Relaxed structures: Si0.75Ge0.25/Si0.5Ge0.4375Sn0.0625 on Si0.75Ge0.25(001)

Each layer is strained to the substrate's lattice, and an alloy is one quasirandom cell.

Bulk Si0.5Ge0.4375Sn0.0625, strained in its (001) plane (14 Ge, 16 Si and 2 Sn atoms), relaxed in r2SCAN+rVV10:
32
Lattice="7.7584 0 0 0 7.7584 0 0 0 11.3285" pbc="T T T"
Ge 3.98 0.032 0.639
Ge 7.654 0.033 0.638
Ge 0.023 3.84 0.77
Si 3.862 3.841 0.766
Si 5.817 0.047 2.132
Si 5.792 3.837 2.122
Sn 1.937 0.013 2.178
Si 1.971 3.865 2.153
Si 5.81 1.951 3.541
Ge 5.81 5.815 3.486
Si 1.946 2.081 3.634
Si 1.947 5.681 3.579
Si 3.888 1.976 4.945
Si 7.747 2.003 4.919
Ge 0.018 5.752 4.941
Ge 3.858 5.783 4.968
Ge 0.087 0.036 6.26
Si 3.794 0.035 6.261
Si 3.896 3.845 6.371
Si 7.739 3.843 6.371
Ge 1.972 0.05 7.779
Ge 1.939 3.834 7.756
Ge 5.818 3.888 7.761
Sn 5.794 7.753 7.791
Si 1.947 1.953 9.24
Si 5.811 5.702 9.249
Ge 1.947 5.812 9.183
Ge 5.814 2.057 9.306
Si 0.028 1.975 10.614
Si 3.852 2 10.639
Ge 3.902 5.749 10.646
Ge 7.735 5.776 10.619

A superlattice of the two layers (31 Ge, 62 Si and 3 Sn atoms), relaxed in r2SCAN:
96
Lattice="7.7584 0 0 0 7.7584 0 0 0 33.4216" pbc="T T T"
Si 0.002 0.029 0.661
Si 3.878 0.023 0.65
Si -0.001 3.844 0.683
Si 3.88 3.852 0.672
Si 1.949 0.007 2.014
Si 5.81 0.025 2.004
Si 1.945 3.869 2.022
Ge 5.814 3.852 2.051
Si 1.969 1.934 3.375
Si 5.787 1.906 3.407
Si 1.945 5.822 3.376
Ge 5.814 5.853 3.426
Ge 0.003 1.926 4.739
Si 3.873 1.949 4.765
Si 0.036 5.831 4.761
Si 3.842 5.806 4.782
Si 3.854 3.873 6.131
Ge 3.873 0.003 6.167
Ge 0.025 3.899 6.151
Ge 0.005 7.738 6.188
Si 1.968 3.855 7.533
Si 1.944 0.023 7.557
Ge 5.788 3.885 7.554
Si 5.814 7.754 7.577
Si 1.944 1.937 8.903
Si 5.815 1.919 8.937
Ge 1.946 5.822 8.91
Si 5.811 5.841 8.945
Si 0.015 1.933 10.268
Si 3.864 1.929 10.274
Si 3.891 5.832 10.299
Si 7.746 5.827 10.294
Si 0.035 3.875 11.607
Si 3.843 3.879 11.602
Si 0.007 0.008 11.654
Si 3.871 0.004 11.651
Ge 5.815 3.854 12.934
Si 5.812 0.024 12.992
Si 1.943 3.888 13.001
Si 1.945 7.753 13.022
Si 5.79 1.946 14.339
Si 1.967 1.948 14.35
Si 1.942 5.815 14.392
Ge 5.815 5.814 14.363
Si 3.891 1.983 15.716
Ge 7.745 1.963 15.698
Si 0.004 5.803 15.743
Si 3.874 5.785 15.757
Ge 3.973 0.018 17.067
Si 3.883 3.87 17.142
Ge 7.66 7.748 17.094
Ge 7.756 3.895 17.18
Si 1.977 3.868 18.538
Si 5.783 3.857 18.545
Sn 1.944 0.018 18.623
Si 5.809 0.032 18.563
Ge 5.801 5.815 19.93
Si 5.808 1.955 19.951
Si 1.947 2.1 20.05
Si 1.956 5.669 19.997
Si 7.745 2.01 21.334
Si 3.889 1.982 21.364
Ge 0.025 5.748 21.364
Ge 3.852 5.779 21.406
Ge 0.088 0.039 22.681
Si 3.791 0.04 22.687
Si 3.897 3.841 22.803
Si 7.739 3.842 22.797
Ge 1.971 0.054 24.208
Ge 1.939 3.83 24.185
Ge 5.819 3.886 24.19
Sn 5.793 7.753 24.221
Ge 1.948 5.81 25.612
Si 1.948 1.955 25.673
Ge 5.814 2.06 25.741
Si 5.811 5.696 25.682
Si 0.031 1.977 27.047
Si 3.85 2.005 27.078
Ge 3.9 5.739 27.084
Ge 7.736 5.769 27.053
Ge 3.984 0.03 28.394
Ge 7.652 0.032 28.39
Ge 0.034 3.835 28.544
Si 3.853 3.837 28.553
Sn 1.937 0.006 29.921
Si 5.819 0.048 29.887
Si 5.8 3.829 29.889
Si 1.965 3.862 29.965
Ge 5.82 5.816 31.233
Si 5.817 1.943 31.31
Si 1.943 2.04 31.418
Si 1.941 5.709 31.371
Si 3.897 1.952 32.713
Si 7.742 1.955 32.711
Ge 3.884 5.802 32.719
Ge 7.755 5.797 32.728
